Relaxed structures from a DFT study of a Ge dangling bond (backed by two Si and one Ge) near the interface of SiO2 on relaxed Si0.75Ge0.25(001)

They can include metastable forms and reference structures, such as a clean host or a free molecule. Learned potentials proposed many of the starting structures, and made any amorphous part.

A reaction's end (Ge24H5O72Si112, charge +1), relaxed in r2SCAN:
213
Lattice="10.9898 0 0 0 10.9898 0 0.0872 0.6446 30.3031" pbc="T T T"
H 2.733 8.345 0.039
O 10.646 5.232 0.136
O 10.913 0.373 0.298
O 5.282 9.127 0.43
O 3.502 10.955 0.384
Ge 6.602 1.211 0.542
Ge 1.729 7.32 0.55
Si 4.687 4.705 0.704
Si 6.563 6.266 0.72
Si 0.95 1.535 0.837
Si 9.859 10.195 0.77
Si 9.503 4.362 0.894
Si 5.765 8.232 1.722
Si 2.732 0.401 1.801
Si 5.59 2.908 1.936
Si 2.872 5.697 1.889
Si 0.104 8.5 1.917
Si 8.2 0.206 2.042
Si 10.816 2.964 2.196
Si 8.203 5.665 2.255
Si 4.207 7.101 3.233
Si 1.532 9.825 3.232
Si 4.144 1.611 3.264
Si 1.441 4.334 3.264
Si 9.684 7.151 3.315
Si 6.938 9.668 3.268
Si 9.519 1.545 3.482
Si 6.925 4.158 3.464
Ge 5.499 0.115 4.598
Si 2.854 8.456 4.635
Ge 0.062 0.137 4.664
Si 2.796 2.968 4.656
Ge 5.5 5.647 4.678
Ge 0.048 5.698 4.663
Si 8.333 8.453 4.718
Si 8.269 2.905 4.881
Ge 6.864 1.486 6.129
Ge 1.434 1.581 6.063
Si 4.126 4.296 6.094
Si 9.678 4.318 6.115
Ge 6.942 7.044 6.071
Ge 1.455 7.095 6.058
Si 4.156 9.785 6.069
Si 9.677 9.786 6.11
Si 2.807 0.17 7.441
Si 5.534 8.437 7.432
Si 0.049 2.945 7.458
Si 5.494 2.922 7.461
Si 2.789 5.677 7.453
Si 8.305 5.666 7.472
Si 0.048 8.431 7.47
Si 8.308 11.139 7.477
Si 4.137 1.56 8.817
Si 9.659 1.568 8.802
Si 1.431 4.292 8.805
Si 6.925 4.269 8.796
Si 4.157 7.069 8.785
Si 9.648 7.061 8.815
Si 1.445 9.787 8.811
Si 6.923 9.774 8.801
Si 2.802 2.946 10.172
Si 8.311 2.931 10.169
Ge 11.005 5.638 10.176
Ge 5.515 5.656 10.154
Si 2.818 8.428 10.179
Si 8.278 8.432 10.164
Ge 0.046 11.164 10.186
Ge 5.537 11.161 10.182
Si 9.625 9.779 11.538
Ge 1.454 1.593 11.604
Ge 6.947 1.586 11.601
Si 4.144 4.29 11.565
Si 9.642 4.263 11.587
Ge 1.432 7.027 11.569
Ge 6.907 7.059 11.57
Si 4.171 9.778 11.573
Si 5.545 3.002 12.947
Si 8.28 5.648 12.919
Si 10.971 8.399 12.872
Si 2.856 11.17 12.94
Si 0.042 2.957 12.989
Si 2.78 5.606 12.968
Si 5.505 8.416 12.966
Si 8.323 11.146 12.953
Si 1.375 9.774 14.133
Si 4.252 1.59 14.288
Si 9.669 1.568 14.309
Si 6.876 4.406 14.34
Si 4.08 7.038 14.291
Si 9.638 6.997 14.257
Si 6.966 9.739 14.279
Si 1.437 4.258 14.408
Si 8.258 2.964 15.589
Si 2.65 8.41 15.552
Si 8.337 8.381 15.647
Ge 0.077 11.127 15.636
Si 2.817 2.82 15.733
Ge 5.67 11.16 15.655
Ge 0.057 5.737 15.759
Ge 5.475 5.822 15.776
Ge 3.742 10.134 16.709
Si 2.008 0.813 16.839
Si 0.881 7.685 16.941
Si 10.119 9.332 16.86
Si 7.119 1.546 17.009
Si 4.229 4.213 17.032
Ge 9.653 4.198 17.099
Si 6.856 7.298 17.138
H 10.723 3.237 17.727
O 8.385 0.947 17.899
O 3.306 5.057 18.188
O 7.466 6.188 18.164
O 6.291 8.452 18.178
H 3.915 9.732 18.164
Si 5.471 2.6 18.254
O 9.732 9.736 18.423
O 1.828 0.683 18.512
O 1.135 7.493 18.607
O 4.342 1.47 18.659
H 0.318 4.405 18.76
Si 8.649 5.415 18.91
Si 8.85 10.931 19.076
O 0.875 5.006 19.326
Si 2.921 1.458 19.421
O 2.274 2.939 19.433
Si 2.501 4.488 19.442
O 9.75 6.511 19.448
O 6.011 3.146 19.682
Si 0.332 6.625 19.678
Si 6.447 9.095 19.662
O 7.479 10.332 19.695
O 9.735 0.721 20.201
O 8.037 4.701 20.23
O 5.001 9.627 20.198
Si 6.584 4.194 20.75
O 5.515 5.403 20.85
O 6.979 8.009 20.759
O 3.167 1.037 20.943
O 2.94 4.991 20.873
O 3.806 7.414 20.891
O 0.788 6.808 21.184
Si 4.123 5.937 21.445
Si 4.201 8.894 21.412
Si 10.272 11.32 21.687
O 9.979 9.74 21.84
O 0.868 0.519 21.943
O 2.859 9.654 21.867
O 6.75 3.437 22.148
Si 2.442 11.205 22.133
Si 6.749 8.05 22.375
O 5.278 8.709 22.629
O 9.45 1.154 22.798
Si 0.429 6.602 22.765
O 6.865 6.549 22.937
O 4.041 5.872 23.042
O 10.102 7.47 23.029
O 10.919 5.116 23.148
O 7.856 8.94 23.125
Si 9.465 8.928 23.132
O 2.984 0.609 23.593
O 1.736 6.984 23.635
Si 6.34 3.091 23.672
O 4.977 2.25 23.751
Si 9.048 1.816 24.221
O 7.484 2.148 24.274
Si 3.088 6.337 24.277
O 9.896 3.155 24.413
Si 7.043 5.881 24.408
O 6.205 4.495 24.471
Si 10.028 4.744 24.465
O 8.6 5.497 24.547
O 9.978 9.515 24.509
Si 3.929 1.403 24.645
O 2.765 5.037 25.152
O 3.877 7.421 25.17
O 3.004 2.453 25.44
O 9.332 0.847 25.467
O 6.483 6.956 25.49
O 4.661 11.44 25.738
O 10.836 5.171 25.786
Si 10.082 10.457 25.787
O 0.671 10.697 26.015
Si 3.147 3.868 26.191
Si 5.125 7.531 26.213
O 5.231 9.071 26.692
O 4.607 4.064 26.848
Si 4.495 10.477 27.049
O 9.422 9.758 27.089
O 2.912 10.258 27.292
O 2.162 3.896 27.441
Si 10.577 5.127 27.376
Si 1.436 10.864 27.43
O 4.868 6.6 27.507
O 9.08 5.653 27.709
O 1.375 1.427 27.812
O 10.715 3.606 27.964
Si 5.143 5.073 27.993
O 0.671 6.149 28.031
O 6.712 4.709 28.108
Si 1.182 2.947 28.279
O 5.066 11.103 28.445
O 0.622 9.997 28.526
Si 10.056 9.508 28.557
Si 7.949 5.434 28.84
O 10.086 7.97 29
O 4.437 4.907 29.44
Si 0.32 6.964 29.394
O 7.372 6.814 29.509
H 7.402 2.389 29.613
O 9.236 10.332 29.676
O 1.552 3.032 29.841
O 8.562 4.482 30.016
Si 5.065 11.229 30.087

A reaction's end (Ge24H5O72Si112, charge +1), relaxed in r2SCAN:
213
Lattice="10.9898 0 0 0 10.9898 0 0.0872 0.6446 30.3031" pbc="T T T"
H 2.738 8.346 0.04
O 10.648 5.241 0.137
O 10.916 0.377 0.301
O 5.282 9.127 0.439
O 3.508 10.959 0.379
Ge 6.608 1.209 0.542
Ge 1.732 7.32 0.545
Si 4.691 4.706 0.697
Si 6.568 6.265 0.717
Si 0.952 1.544 0.829
Si 9.866 10.197 0.778
Si 9.509 4.365 0.892
Si 5.771 8.229 1.726
Si 2.735 0.408 1.794
Si 5.594 2.908 1.933
Si 2.876 5.697 1.885
Si 0.112 8.5 1.919
Si 8.204 0.207 2.047
Si 10.821 2.967 2.196
Si 8.206 5.665 2.255
Si 4.211 7.099 3.233
Si 1.539 9.829 3.23
Si 4.149 1.611 3.263
Si 1.447 4.335 3.265
Si 9.689 7.15 3.316
Si 6.944 9.666 3.271
Si 9.524 1.548 3.484
Si 6.928 4.158 3.464
Ge 5.503 0.114 4.599
Si 2.859 8.457 4.635
Ge 0.067 0.138 4.664
Si 2.801 2.967 4.656
Ge 5.504 5.646 4.679
Ge 0.053 5.697 4.665
Si 8.338 8.451 4.721
Si 8.273 2.907 4.882
Ge 6.868 1.485 6.13
Ge 1.439 1.58 6.065
Si 4.13 4.295 6.096
Si 9.682 4.317 6.119
Ge 6.946 7.042 6.074
Ge 1.46 7.096 6.059
Si 4.161 9.784 6.072
Si 9.682 9.786 6.112
Si 2.811 0.168 7.444
Si 5.538 8.434 7.434
Si 0.053 2.942 7.461
Si 5.498 2.92 7.464
Si 2.792 5.676 7.456
Si 8.309 5.665 7.476
Si 0.053 8.43 7.472
Si 8.312 11.138 7.48
Si 4.14 1.559 8.82
Si 9.666 1.564 8.808
Si 1.432 4.292 8.807
Si 6.93 4.265 8.799
Si 4.161 7.065 8.789
Si 9.652 7.061 8.819
Si 1.449 9.784 8.815
Si 6.927 9.772 8.803
Si 2.803 2.946 10.175
Si 8.317 2.927 10.174
Ge 11.007 5.637 10.182
Ge 5.521 5.65 10.158
Si 2.82 8.423 10.183
Si 8.282 8.433 10.17
Ge 0.052 11.157 10.196
Ge 5.54 11.158 10.183
Ge 1.456 1.595 11.611
Ge 6.951 1.58 11.602
Si 4.145 4.287 11.569
Si 9.643 4.262 11.594
Ge 1.436 7.022 11.576
Ge 6.912 7.055 11.572
Si 4.174 9.775 11.575
Si 9.631 9.772 11.551
Si 5.548 2.996 12.945
Si 8.281 5.647 12.929
Si 10.97 8.385 12.887
Si 2.86 11.165 12.944
Si 0.046 2.961 13
Si 2.785 5.603 12.976
Si 5.503 8.405 12.965
Si 8.329 11.147 12.96
Si 1.379 9.771 14.133
Si 4.253 1.594 14.293
Si 9.66 1.583 14.32
Si 6.852 4.413 14.339
Si 4.079 7.039 14.303
Si 9.656 6.966 14.283
Si 6.985 9.711 14.268
Si 1.45 4.253 14.421
Si 8.28 3.035 15.598
Si 2.642 8.407 15.56
Ge 0.084 11.133 15.631
Ge 5.655 11.102 15.634
Si 2.829 2.817 15.749
Si 8.333 8.35 15.653
Ge 0.086 5.713 15.801
Ge 5.455 5.808 15.793
Ge 3.727 10.128 16.726
Si 10.121 9.322 16.828
Si 2.01 0.82 16.852
Si 6.991 1.626 16.906
Si 0.885 7.689 16.976
Si 4.173 4.25 17.085
Si 6.865 7.247 17.147
Ge 9.704 4.188 17.178
H 10.632 3.041 17.675
H 9.184 1.745 17.828
O 8.458 1.107 17.995
O 3.222 5.079 18.179
O 7.487 6.134 18.154
O 6.279 8.403 18.176
H 3.93 9.739 18.177
Si 5.436 2.652 18.291
O 9.724 9.777 18.389
O 1.832 0.679 18.518
O 1.111 7.601 18.626
O 4.33 1.525 18.733
Si 8.707 5.455 18.958
Si 8.872 10.892 19.148
O 0.821 5.116 19.319
Si 2.872 1.519 19.443
O 2.196 2.967 19.392
Si 2.32 4.544 19.42
O 9.738 6.627 19.428
O 6.18 3.139 19.64
Si 6.423 9.09 19.634
O 7.412 10.384 19.554
Si 0.349 6.625 19.674
O 4.986 9.617 20.178
O 9.728 0.703 20.252
O 8.086 4.769 20.293
Si 6.63 4.215 20.75
O 2.941 4.938 20.845
O 5.515 5.382 20.808
O 7.024 8.078 20.759
O 3.808 7.389 20.857
O 3.101 1.077 20.963
O 0.739 6.94 21.199
Si 4.103 5.894 21.398
Si 4.182 8.867 21.387
O 2.856 9.651 21.84
Si 10.26 11.296 21.755
O 9.91 9.725 21.85
O 0.848 0.469 22.014
O 6.753 3.437 22.144
Si 2.438 11.193 22.146
Si 6.74 8.053 22.37
O 5.263 8.698 22.603
O 9.426 1.141 22.841
Si 0.433 6.647 22.759
O 6.86 6.542 22.903
O 4.046 5.86 23.003
O 10.924 5.15 23.121
O 10.116 7.498 23.145
O 7.825 8.923 23.174
Si 9.434 8.933 23.176
O 3.006 0.579 23.6
O 1.755 6.99 23.63
O 4.993 2.234 23.748
Si 6.339 3.103 23.671
Si 3.106 6.325 24.245
Si 9.056 1.851 24.253
O 7.495 2.195 24.303
O 9.932 3.177 24.382
Si 10.04 4.77 24.434
Si 7.039 5.884 24.381
O 6.18 4.512 24.457
O 8.59 5.481 24.518
O 9.935 9.616 24.508
Si 3.944 1.391 24.645
O 2.787 5.027 25.131
O 3.899 7.405 25.143
O 3.015 2.442 25.434
O 9.349 0.921 25.528
O 6.5 6.966 25.466
O 4.677 11.436 25.744
O 10.83 5.2 25.767
Si 10.077 10.51 25.812
O 0.673 10.708 26.024
Si 3.158 3.863 26.176
Si 5.137 7.523 26.192
O 5.232 9.061 26.687
O 4.615 4.048 26.847
Si 4.503 10.467 27.049
O 9.42 9.787 27.101
O 2.918 10.257 27.293
O 2.167 3.899 27.424
Si 10.578 5.134 27.357
Si 1.445 10.869 27.435
O 4.885 6.588 27.486
O 9.082 5.655 27.703
O 1.39 1.431 27.82
O 10.719 3.609 27.935
Si 5.152 5.065 27.984
O 0.672 6.147 28.026
O 6.719 4.698 28.111
Si 1.185 2.956 28.266
O 5.075 11.089 28.447
O 0.628 10.004 28.533
Si 10.061 9.517 28.562
Si 7.955 5.43 28.836
O 10.091 7.974 28.99
O 4.442 4.912 29.433
Si 0.322 6.965 29.386
O 7.377 6.809 29.507
H 7.411 2.387 29.616
O 9.241 10.329 29.689
O 1.541 3.049 29.832
O 8.573 4.481 30.013
Si 5.071 11.226 30.086

A reaction's end (Ge24H5O72Si112, charge +1), relaxed in r2SCAN:
213
Lattice="10.9898 0 0 0 10.9898 0 0.0872 0.6446 30.3031" pbc="T T T"
H 2.737 8.347 0.037
O 10.65 5.239 0.138
O 10.916 0.372 0.302
O 5.286 9.129 0.434
O 3.509 10.958 0.381
Ge 6.608 1.21 0.539
Ge 1.732 7.321 0.542
Si 4.691 4.706 0.702
Si 6.567 6.267 0.717
Si 0.953 1.538 0.83
Si 9.864 10.194 0.775
Si 9.508 4.365 0.89
Si 5.771 8.232 1.722
Si 2.738 0.406 1.796
Si 5.597 2.909 1.934
Si 2.876 5.7 1.885
Si 0.112 8.5 1.917
Si 8.205 0.209 2.044
Si 10.822 2.967 2.192
Si 8.208 5.668 2.254
Si 4.212 7.102 3.232
Si 1.54 9.828 3.23
Si 4.151 1.613 3.262
Si 1.447 4.336 3.262
Si 9.691 7.152 3.314
Si 6.945 9.669 3.269
Si 9.526 1.548 3.481
Si 6.932 4.16 3.463
Ge 5.506 0.117 4.598
Si 2.862 8.459 4.635
Ge 0.07 0.14 4.662
Si 2.804 2.971 4.654
Ge 5.507 5.649 4.676
Ge 0.056 5.699 4.663
Si 8.341 8.455 4.718
Si 8.277 2.909 4.88
Ge 6.872 1.488 6.128
Ge 1.443 1.583 6.062
Si 4.134 4.298 6.093
Si 9.687 4.32 6.117
Ge 6.95 7.046 6.071
Ge 1.464 7.098 6.057
Si 4.165 9.787 6.07
Si 9.686 9.789 6.109
Si 2.817 0.173 7.442
Si 5.544 8.439 7.432
Si 0.059 2.946 7.459
Si 5.503 2.925 7.461
Si 2.798 5.68 7.453
Si 8.314 5.67 7.473
Si 0.058 8.434 7.47
Si 8.317 11.142 7.477
Si 4.147 1.563 8.818
Si 9.67 1.569 8.803
Si 1.441 4.295 8.805
Si 6.934 4.271 8.796
Si 4.167 7.071 8.786
Si 9.657 7.066 8.816
Si 1.455 9.789 8.812
Si 6.933 9.777 8.802
Si 8.322 2.933 10.168
Si 2.813 2.951 10.173
Ge 11.016 5.644 10.177
Ge 5.527 5.659 10.157
Si 2.829 8.43 10.18
Si 8.289 8.438 10.168
Ge 0.058 11.166 10.191
Ge 5.548 11.164 10.183
Si 9.638 9.78 11.546
Ge 1.468 1.597 11.606
Ge 6.961 1.588 11.601
Si 4.154 4.295 11.569
Si 9.652 4.267 11.585
Ge 1.446 7.028 11.572
Ge 6.917 7.065 11.573
Si 4.182 9.78 11.574
Si 5.554 3 12.946
Si 8.292 5.65 12.922
Si 10.99 8.402 12.879
Si 2.872 11.175 12.942
Si 0.052 2.966 12.989
Si 2.795 5.613 12.976
Si 5.513 8.419 12.971
Si 8.335 11.15 12.958
Si 1.393 9.781 14.137
Si 4.268 1.591 14.293
Si 9.69 1.574 14.309
Si 6.87 4.425 14.337
Si 4.09 7.045 14.305
Si 9.651 6.995 14.263
Si 6.979 9.739 14.278
Si 1.462 4.243 14.411
Si 8.242 2.954 15.581
Si 2.661 8.421 15.563
Si 8.347 8.383 15.645
Ge 0.096 11.134 15.64
Si 2.846 2.819 15.746
Ge 5.689 11.161 15.656
Ge 0.128 5.765 15.78
Ge 5.469 5.817 15.794
Ge 3.769 10.137 16.717
Si 2.036 0.81 16.846
Si 10.119 9.348 16.857
Si 7.103 1.56 17.029
Ge 9.525 4.383 17.026
Si 0.899 7.731 16.988
Si 4.209 4.237 17.08
Si 6.875 7.284 17.133
H 10.612 2.598 17.628
O 8.383 0.992 17.923
H 10.961 3.082 18.108
O 7.53 6.148 18.113
O 3.261 5.069 18.18
O 6.31 8.414 18.188
H 3.95 9.743 18.171
Si 5.469 2.632 18.285
O 9.717 9.767 18.407
O 1.847 0.67 18.509
O 1.124 7.599 18.633
O 4.336 1.524 18.715
Si 8.693 5.49 19.008
Si 8.837 10.944 19.085
O 0.838 5.104 19.275
Si 2.884 1.514 19.433
O 2.194 2.96 19.368
Si 2.344 4.537 19.407
O 9.759 6.617 19.463
O 6.136 3.153 19.665
Si 0.378 6.611 19.677
Si 6.448 9.079 19.666
O 7.461 10.333 19.675
O 9.721 0.722 20.215
O 4.995 9.599 20.183
O 8.059 4.777 20.303
Si 6.6 4.216 20.771
O 2.939 4.926 20.842
O 5.503 5.397 20.829
O 6.989 8.001 20.763
O 3.779 7.389 20.868
O 3.112 1.086 20.957
O 0.776 6.89 21.201
Si 4.084 5.898 21.409
Si 4.179 8.866 21.39
Si 10.248 11.305 21.704
O 2.856 9.662 21.835
O 9.924 9.731 21.839
O 0.842 0.484 21.973
Si 2.426 11.203 22.131
O 6.746 3.447 22.163
Si 6.729 8.028 22.377
O 5.253 8.681 22.61
O 9.426 1.141 22.815
Si 0.43 6.633 22.762
O 6.848 6.526 22.934
O 4.021 5.852 23.012
O 10.921 5.139 23.133
O 10.102 7.485 23.091
O 7.824 8.916 23.146
Si 9.434 8.929 23.147
O 2.984 0.592 23.591
O 1.737 6.992 23.65
Si 6.335 3.093 23.687
O 4.982 2.236 23.754
Si 9.052 1.83 24.232
O 7.488 2.166 24.296
Si 3.091 6.326 24.258
O 9.913 3.165 24.382
Si 10.035 4.755 24.444
Si 7.039 5.873 24.409
O 6.189 4.494 24.489
O 8.594 5.482 24.539
O 9.93 9.567 24.507
Si 3.927 1.39 24.641
O 2.777 5.029 25.146
O 3.895 7.404 25.15
O 3.004 2.441 25.438
O 9.352 0.892 25.5
O 6.496 6.955 25.493
O 4.658 11.428 25.737
O 10.833 5.175 25.776
Si 10.073 10.482 25.796
O 0.67 10.681 26.016
Si 3.148 3.859 26.183
Si 5.129 7.52 26.204
O 5.225 9.059 26.695
O 4.604 4.043 26.857
Si 4.494 10.467 27.048
O 9.414 9.777 27.097
O 2.91 10.256 27.301
O 2.155 3.893 27.428
Si 10.574 5.127 27.364
Si 1.434 10.86 27.43
O 4.867 6.587 27.498
O 9.078 5.654 27.704
O 1.365 1.424 27.808
O 10.71 3.607 27.957
Si 5.142 5.063 27.99
O 0.668 6.147 28.026
O 6.711 4.702 28.113
Si 1.176 2.946 28.268
O 5.071 11.095 28.444
O 0.62 9.998 28.532
Si 10.052 9.513 28.558
Si 7.949 5.433 28.835
O 10.084 7.972 28.996
O 4.438 4.906 29.441
Si 0.318 6.965 29.385
O 7.373 6.813 29.506
H 7.413 2.39 29.615
O 9.235 10.328 29.686
O 1.548 3.032 29.831
O 8.567 4.485 30.015
Si 5.07 11.228 30.082

A reaction's end (Ge24H5O72Si112, charge +1), relaxed in r2SCAN:
213
Lattice="10.9898 0 0 0 10.9898 0 0.0872 0.6446 30.3031" pbc="T T T"
H 2.733 8.345 0.031
O 10.646 5.237 0.129
O 10.916 0.369 0.301
O 5.288 9.128 0.429
O 3.509 10.958 0.38
Ge 6.609 1.212 0.54
Ge 1.729 7.319 0.54
Si 4.691 4.706 0.704
Si 6.569 6.268 0.717
Si 0.953 1.535 0.832
Si 9.865 10.192 0.783
Si 9.507 4.364 0.89
Si 5.772 8.234 1.722
Si 2.738 0.406 1.797
Si 5.597 2.91 1.936
Si 2.876 5.702 1.886
Si 0.114 8.499 1.921
Si 8.205 0.211 2.047
Si 10.824 2.968 2.19
Si 8.209 5.668 2.253
Si 4.212 7.106 3.232
Si 1.542 9.829 3.232
Si 4.15 1.615 3.263
Si 1.447 4.339 3.263
Si 9.69 7.153 3.317
Si 6.943 9.671 3.27
Si 9.527 1.553 3.483
Si 6.932 4.163 3.464
Ge 5.506 0.121 4.6
Si 2.863 8.463 4.638
Ge 0.071 0.144 4.663
Si 2.804 2.974 4.655
Ge 0.057 5.702 4.665
Ge 5.508 5.654 4.677
Si 8.341 8.458 4.719
Si 8.278 2.914 4.883
Ge 6.872 1.494 6.13
Ge 1.443 1.588 6.064
Si 4.133 4.303 6.093
Si 9.687 4.325 6.12
Ge 1.463 7.103 6.059
Ge 6.95 7.051 6.073
Si 4.164 9.793 6.074
Si 9.685 9.794 6.11
Si 2.816 0.18 7.444
Si 5.545 8.446 7.434
Si 8.317 0.158 7.478
Si 5.503 2.933 7.463
Si 0.059 2.952 7.462
Si 2.798 5.685 7.455
Si 8.314 5.676 7.476
Si 0.057 8.441 7.471
Si 4.145 1.574 8.82
Si 9.669 1.576 8.806
Si 1.44 4.302 8.808
Si 6.935 4.279 8.8
Si 4.168 7.077 8.786
Si 9.656 7.074 8.819
Si 1.452 9.798 8.814
Si 6.934 9.783 8.804
Si 8.323 2.942 10.172
Si 2.812 2.962 10.179
Ge 5.529 5.669 10.159
Ge 11.014 5.65 10.18
Si 2.827 8.437 10.176
Si 8.289 8.447 10.174
Ge 0.054 11.173 10.195
Ge 5.548 11.175 10.18
Ge 1.457 1.612 11.608
Ge 6.96 1.595 11.602
Si 4.157 4.307 11.572
Si 9.649 4.278 11.593
Ge 1.443 7.039 11.57
Ge 6.92 7.071 11.58
Si 4.18 9.79 11.565
Si 9.636 9.789 11.555
Si 5.565 3.018 12.946
Si 8.291 5.66 12.934
Si 10.981 8.399 12.885
Si 2.863 11.179 12.929
Si 0.049 2.979 13.001
Si 2.794 5.628 12.973
Si 5.513 8.436 12.964
Si 8.335 11.164 12.966
Si 1.385 9.788 14.131
Si 4.268 1.593 14.265
Si 9.661 1.608 14.325
Si 9.664 6.988 14.284
Si 4.087 7.073 14.296
Si 6.978 9.745 14.284
Si 1.447 4.29 14.415
Si 6.888 4.414 14.357
Si 8.287 3.018 15.643
Si 2.652 8.435 15.569
Si 8.348 8.381 15.648
Ge 0.072 11.145 15.62
Ge 5.682 11.18 15.646
Si 2.843 2.836 15.7
Ge 0.082 5.739 15.817
Ge 5.482 5.85 15.768
Ge 3.759 10.164 16.709
Si 2.02 0.836 16.785
Si 10.118 9.353 16.854
Si 7.107 1.568 17.008
Si 4.236 4.237 17.005
Si 0.886 7.726 16.973
Si 6.899 7.262 17.144
Ge 9.734 4.175 17.19
H 10.745 3.099 17.691
O 8.347 0.966 17.932
O 7.517 6.128 18.137
Si 5.51 2.7 18.248
O 3.246 4.968 18.169
O 6.313 8.404 18.186
H 3.926 9.823 18.183
O 9.724 9.767 18.411
O 1.803 0.734 18.487
O 1.129 7.637 18.635
O 4.265 1.725 18.757
H 1.061 2.801 19.043
Si 8.732 5.459 18.958
Si 8.825 10.932 19.084
O 0.856 5.175 19.349
Si 2.864 1.469 19.438
O 1.944 2.96 19.44
Si 2.341 4.618 19.424
O 9.747 6.649 19.439
O 6.177 3.21 19.629
Si 0.348 6.694 19.689
Si 6.452 9.055 19.663
O 7.463 10.31 19.703
O 9.719 0.713 20.217
O 4.983 9.56 20.174
O 8.114 4.795 20.31
Si 6.659 4.239 20.762
O 3.037 4.806 20.835
O 5.55 5.416 20.849
O 6.98 7.982 20.771
O 3.742 7.339 20.873
O 3.066 1.105 20.964
O 0.752 6.962 21.219
Si 4.122 5.865 21.426
Si 4.163 8.826 21.375
Si 10.226 11.283 21.708
O 2.851 9.655 21.805
O 9.903 9.71 21.842
O 0.827 11.449 21.976
O 6.762 3.437 22.145
Si 2.408 11.179 22.145
Si 6.716 8.012 22.379
O 5.226 8.64 22.603
O 9.417 1.119 22.823
Si 0.424 6.667 22.779
O 6.846 6.518 22.948
O 4.007 5.817 23.02
O 10.931 5.162 23.127
O 10.095 7.499 23.15
O 7.795 8.915 23.153
Si 9.405 8.935 23.166
O 2.989 0.579 23.587
O 4.998 2.21 23.728
Si 6.345 3.084 23.668
O 1.748 7.011 23.65
Si 9.063 1.836 24.233
O 7.5 2.173 24.297
O 9.936 3.167 24.332
Si 3.089 6.326 24.266
Si 10.043 4.756 24.433
Si 7.038 5.857 24.418
O 6.181 4.481 24.475
O 8.592 5.461 24.537
O 9.886 9.611 24.509
Si 3.941 1.386 24.633
O 3.911 7.399 25.143
O 2.759 5.038 25.157
O 3.02 2.452 25.411
O 9.376 0.931 25.521
O 6.502 6.936 25.508
O 4.66 11.425 25.734
O 10.832 5.164 25.772
Si 10.068 10.502 25.809
O 0.672 10.664 26.011
Si 3.15 3.86 26.181
Si 5.136 7.515 26.211
O 5.233 9.057 26.688
O 4.605 4.053 26.851
Si 4.498 10.463 27.049
O 9.407 9.797 27.106
O 2.913 10.245 27.291
O 2.158 3.877 27.424
Si 10.573 5.119 27.362
Si 1.437 10.849 27.426
O 4.86 6.589 27.505
O 9.077 5.645 27.699
O 1.368 1.415 27.793
O 10.711 3.597 27.948
Si 5.14 5.064 27.994
O 0.669 6.138 28.021
O 6.71 4.705 28.109
Si 1.175 2.934 28.265
O 5.069 11.094 28.442
O 0.622 9.994 28.53
Si 10.052 9.513 28.563
Si 7.95 5.431 28.835
O 10.086 7.967 28.978
O 4.436 4.902 29.443
Si 0.319 6.962 29.379
O 7.374 6.813 29.504
H 7.41 2.388 29.612
O 9.237 10.321 29.695
O 1.548 3.021 29.826
O 8.566 4.483 30.013
Si 5.071 11.229 30.084
